Relaxed structures: Fm-3m NaCl(100) on P63/mmc Al5C3N(0001)

3 cells of NaCl(100) on 5 of Al5C3N(0001), with [001] along [1-100]; the film is strained by +3.6% and −0.3% in the plane and −0.4% along its normal. The learned potential PET-MAD placed the film on the substrate, for up to three pairs of terminations. DFT then relaxed up to 6 Å on each side of the interface, with the rest of the substrate held and the rest of the film rigid, and the same atoms of each slab alone.

The interface (50 Al, 30 C, 21 Cl, 10 N and 21 Na atoms), relaxed in r2SCAN+rVV10:
132
Lattice="0 5.7543 0 -8.3056 -2.8772 0 0 0 51.84" pbc="T T F"
N -6.642 -0.003 6.741
N -3.32 -0.003 6.741
N -8.303 2.874 6.741
N -4.981 2.874 6.741
N -1.659 2.874 6.741
Al -6.643 -1.921 6.88
Al -8.304 0.956 6.88
Al -4.982 0.956 6.88
Al -1.66 0.956 6.88
Al -3.321 3.833 6.88
Al -6.643 -0.004 8.771
Al -3.321 -0.004 8.771
Al -8.304 2.873 8.771
Al -4.982 2.873 8.771
Al -1.66 2.873 8.771
C -6.642 -1.922 9.091
C -8.303 0.955 9.091
C -4.981 0.955 9.091
C -1.659 0.955 9.091
C -3.32 3.833 9.091
Al -6.644 -1.918 11.003
Al -4.983 0.959 11.003
Al -1.661 0.959 11.003
Al -3.322 3.836 11.003
Al 0 3.836 11.003
C -6.644 0 11.993
C -3.322 0 11.993
C 0 0 11.993
C -4.983 2.877 11.993
C -1.661 2.877 11.993
Al -4.983 -0.959 12.985
Al -6.644 1.918 12.985
Al -3.322 1.918 12.985
Al 0 1.918 12.985
Al -1.661 4.795 12.985
C -4.983 -0.959 14.9
C -6.644 1.918 14.9
C -3.322 1.918 14.9
C 0 1.918 14.9
C -1.661 4.795 14.9
Al -6.644 0 15.192
Al -3.322 0 15.192
Al 0 0 15.192
Al -4.983 2.877 15.192
Al -1.661 2.877 15.192
Al -4.983 -0.959 17.183
N -6.644 0 17.183
N -3.322 0 17.183
N 0 0 17.183
Al -6.644 1.918 17.183
Al -3.322 1.918 17.183
Al 0 1.918 17.183
N -4.983 2.877 17.183
N -1.661 2.877 17.183
Al -1.661 4.795 17.183
Al -6.644 0 19.173
Al -3.322 0 19.173
Al 0 0 19.173
Al -4.983 2.877 19.173
Al -1.661 2.877 19.173
C -4.983 -0.959 19.465
C -6.644 1.918 19.465
C -3.322 1.918 19.465
C 0 1.918 19.465
C -1.661 4.795 19.465
Al -4.984 -0.985 21.375
Al -6.664 1.908 21.379
Al -3.303 1.907 21.379
Al -0.011 1.938 21.384
Al -1.649 4.815 21.384
C -6.66 -0.002 22.367
C -3.307 -0.002 22.367
C -4.984 2.875 22.352
C -1.65 2.873 22.392
C -0.011 5.75 22.392
Al -6.673 -1.924 23.349
Al -4.984 0.95 23.305
Al -3.294 3.831 23.348
Al -1.638 0.966 23.433
Al -0.023 3.843 23.434
C -4.983 0.968 25.216
C -6.642 -1.92 25.275
C -3.324 3.835 25.273
C -8.303 0.943 25.402
C -1.663 0.943 25.401
Al -4.983 2.874 25.387
Al -6.612 -0.007 25.479
Al -3.354 -0.007 25.476
Al -8.277 2.877 25.682
Al -1.69 2.877 25.678
Na -7.77 0.226 28.497
Na -2.217 0.225 28.499
Cl -7.806 3.047 28.491
Cl -2.181 3.047 28.495
Cl -4.994 0.143 28.621
Na -4.993 3.075 28.584
Cl -7.768 0.161 31.295
Na -4.994 0.154 31.319
Cl -2.219 0.161 31.296
Na -7.769 3.039 31.287
Cl -4.994 3.03 31.317
Na -2.218 3.039 31.288
Na -7.762 0.159 34.072
Cl -4.994 0.159 34.072
Na -2.225 0.159 34.072
Cl -7.762 3.036 34.072
Na -4.994 3.036 34.072
Cl -2.225 3.036 34.072
Cl -7.762 0.159 36.836
Na -4.994 0.159 36.836
Cl -2.225 0.159 36.836
Na -7.762 3.036 36.836
Cl -4.994 3.036 36.836
Na -2.225 3.036 36.836
Na -7.762 0.159 39.6
Cl -4.994 0.159 39.6
Na -2.225 0.159 39.6
Cl -7.762 3.036 39.6
Na -4.994 3.036 39.6
Cl -2.225 3.036 39.6
Cl -7.759 0.157 42.353
Na -4.981 0.166 42.383
Cl -2.222 0.157 42.353
Na -7.75 3.043 42.383
Cl -4.99 3.035 42.353
Na -2.213 3.043 42.383
Na -7.758 0.161 45.076
Na -2.221 0.161 45.076
Na -4.989 3.038 45.076
Cl -4.99 0.158 45.179
Cl -7.758 3.035 45.179
Cl -2.221 3.035 45.179

The strained slab of Fm-3m NaCl(100) alone (21 Cl and 21 Na atoms), relaxed in r2SCAN+rVV10:
42
Lattice="0 5.7543 0 -8.3056 -2.8772 0 0 0 30.24" pbc="T T F"
Cl -4.994 0.141 6.782
Cl -7.761 3.013 6.777
Cl -2.224 3.019 6.776
Na -2.229 0.144 6.881
Na -7.756 0.157 6.883
Na -4.992 3.025 6.882
Cl -7.763 0.139 9.603
Na -4.99 0.142 9.568
Cl -2.224 0.141 9.6
Na -7.764 3.018 9.564
Cl -4.994 3.018 9.601
Na -2.224 3.016 9.562
Na -7.766 0.143 12.357
Cl -4.998 0.143 12.357
Na -2.229 0.143 12.357
Cl -7.766 3.02 12.357
Na -4.998 3.02 12.357
Cl -2.229 3.02 12.357
Cl -7.766 0.143 15.121
Na -4.998 0.143 15.121
Cl -2.229 0.143 15.121
Na -7.766 3.02 15.121
Cl -4.998 3.02 15.121
Na -2.229 3.02 15.121
Na -7.766 0.143 17.884
Cl -4.998 0.143 17.884
Na -2.229 0.143 17.884
Cl -7.766 3.02 17.884
Na -4.998 3.02 17.884
Cl -2.229 3.02 17.884
Cl -7.762 0.142 20.637
Cl -2.225 0.142 20.637
Cl -4.994 3.019 20.637
Na -4.985 0.15 20.668
Na -7.754 3.028 20.668
Na -2.217 3.028 20.668
Na -7.761 0.145 23.361
Na -2.224 0.145 23.361
Na -4.993 3.022 23.361
Cl -4.993 0.142 23.464
Cl -7.762 3.019 23.464
Cl -2.225 3.019 23.464

The interface (50 Al, 30 C, 21 Cl, 10 N and 21 Na atoms), relaxed in r2SCAN+rVV10:
132
Lattice="0 5.7543 0 -8.3056 -2.8772 0 0 0 51.84" pbc="T T F"
Al -6.645 -0.001 6.697
Al -3.323 -0.001 6.697
Al -4.984 2.876 6.697
Al -1.662 2.876 6.697
Al -0.001 5.753 6.697
C -4.984 -0.96 6.941
C -6.645 1.917 6.941
C -3.323 1.917 6.941
C -0.001 1.917 6.941
C -1.662 4.794 6.941
Al -8.302 -0.961 8.883
Al -4.98 -0.961 8.883
Al -6.641 1.916 8.883
Al -3.319 1.916 8.883
Al -1.658 4.793 8.883
C -6.644 -0.002 9.889
C -3.321 -0.002 9.889
C -4.983 2.875 9.889
C -1.66 2.875 9.889
C 0.001 5.753 9.889
Al -6.644 -1.919 10.874
Al -4.983 0.958 10.874
Al -1.661 0.958 10.874
Al -3.322 3.835 10.874
Al 0 3.835 10.874
C -6.644 -1.918 12.788
C -4.983 0.959 12.788
C -1.661 0.959 12.788
C -3.322 3.836 12.788
C 0 3.836 12.788
Al -6.644 0 13.08
Al -3.322 0 13.08
Al 0 0 13.08
Al -4.983 2.877 13.08
Al -1.661 2.877 13.08
Al -6.644 -1.918 15.07
N -6.644 0 15.07
N -3.322 0 15.07
N 0 0 15.07
Al -4.983 0.959 15.07
Al -1.661 0.959 15.07
N -4.983 2.877 15.07
N -1.661 2.877 15.07
Al -3.322 3.836 15.07
Al 0 3.836 15.07
Al -6.644 0 17.06
Al -3.322 0 17.06
Al 0 0 17.06
Al -4.983 2.877 17.06
Al -1.661 2.877 17.06
C -6.644 -1.918 17.352
C -4.983 0.959 17.352
C -1.661 0.959 17.352
C -3.322 3.836 17.352
C 0 3.836 17.352
Al -6.644 -1.918 19.268
Al -4.983 0.959 19.268
Al -1.661 0.959 19.268
Al -3.322 3.836 19.268
Al 0 3.836 19.268
C -6.644 0 20.259
C -3.322 0 20.259
C 0 0 20.259
C -4.983 2.877 20.259
C -1.661 2.877 20.259
Al -3.332 1.928 21.243
Al -1.651 4.804 21.244
Al -8.293 -0.964 21.265
Al -4.997 -0.963 21.265
Al -6.645 1.908 21.25
C -8.294 -0.964 23.187
C -4.996 -0.963 23.186
C -6.645 1.904 23.154
C -3.332 1.932 23.151
C -1.65 4.809 23.153
Al -3.33 0.005 23.445
Al -1.652 2.882 23.448
Al -6.646 0.02 23.531
Al -8.268 2.865 23.506
Al -5.021 2.865 23.502
Al -3.307 1.923 25.282
Al -1.677 4.8 25.286
Al -4.95 -0.961 25.376
Al -0.031 1.916 25.387
N -3.309 0.022 25.46
N -4.963 2.87 25.533
N -1.674 2.897 25.464
N -0.019 5.745 25.54
N -6.642 -0.026 25.594
Al -6.642 1.918 25.632
Cl -6.613 2.055 28.34
Na -6.608 -0.764 28.44
Cl -3.879 -0.854 28.599
Cl -1.027 2.027 28.591
Na -3.823 2.085 28.57
Na -1.083 4.964 28.563
Cl -6.605 -0.825 31.272
Na -3.841 -0.835 31.317
Cl -3.852 2.042 31.306
Na -1.062 2.042 31.315
Na -6.605 2.052 31.287
Cl -1.053 4.92 31.304
Na -6.604 -0.827 34.07
Cl -3.836 -0.827 34.07
Cl -6.604 2.05 34.07
Na -3.836 2.05 34.07
Cl -1.067 2.05 34.07
Na -1.067 4.927 34.07
Cl -6.604 -0.827 36.834
Na -3.836 -0.827 36.834
Na -6.604 2.05 36.834
Cl -3.836 2.05 36.834
Na -1.067 2.05 36.834
Cl -1.067 4.927 36.834
Na -6.604 -0.827 39.598
Cl -3.836 -0.827 39.598
Cl -6.604 2.05 39.598
Na -3.836 2.05 39.598
Cl -1.067 2.05 39.598
Na -1.067 4.927 39.598
Cl -6.6 -0.828 42.35
Na -3.823 -0.819 42.381
Cl -3.832 2.049 42.35
Na -6.592 2.058 42.381
Na -1.055 2.058 42.381
Cl -1.063 4.926 42.35
Na -6.599 -0.825 45.074
Na -3.831 2.052 45.074
Na -1.062 4.929 45.074
Cl -3.832 -0.828 45.177
Cl -6.6 2.05 45.177
Cl -1.063 2.05 45.177
